Relaxed crystal structures

HfTaCo (Fmmm), relaxed in r2SCAN:
{"group": "Fmmm", "cell": {"a": 8.875, "b": 8.517, "c": 5.18}, "sites": [["Ta", "8g", 0.1622, 0, 0], ["Hf", "8h", 0, 0.3305, 0], ["Co", "8f", 0.25, 0.25, 0.25]]}

Hf2Co (Fd-3m), no spin, relaxed in r2SCAN:
{"group": "Fd-3m", "origin": 2, "cell": {"a": 11.963}, "sites": [["Hf", "16d", 0.5, 0.5, 0.5], ["Hf", "48f", 0.3128, 0.125, 0.125], ["Co", "32e", 0.2776, 0.2776, 0.2776]]}
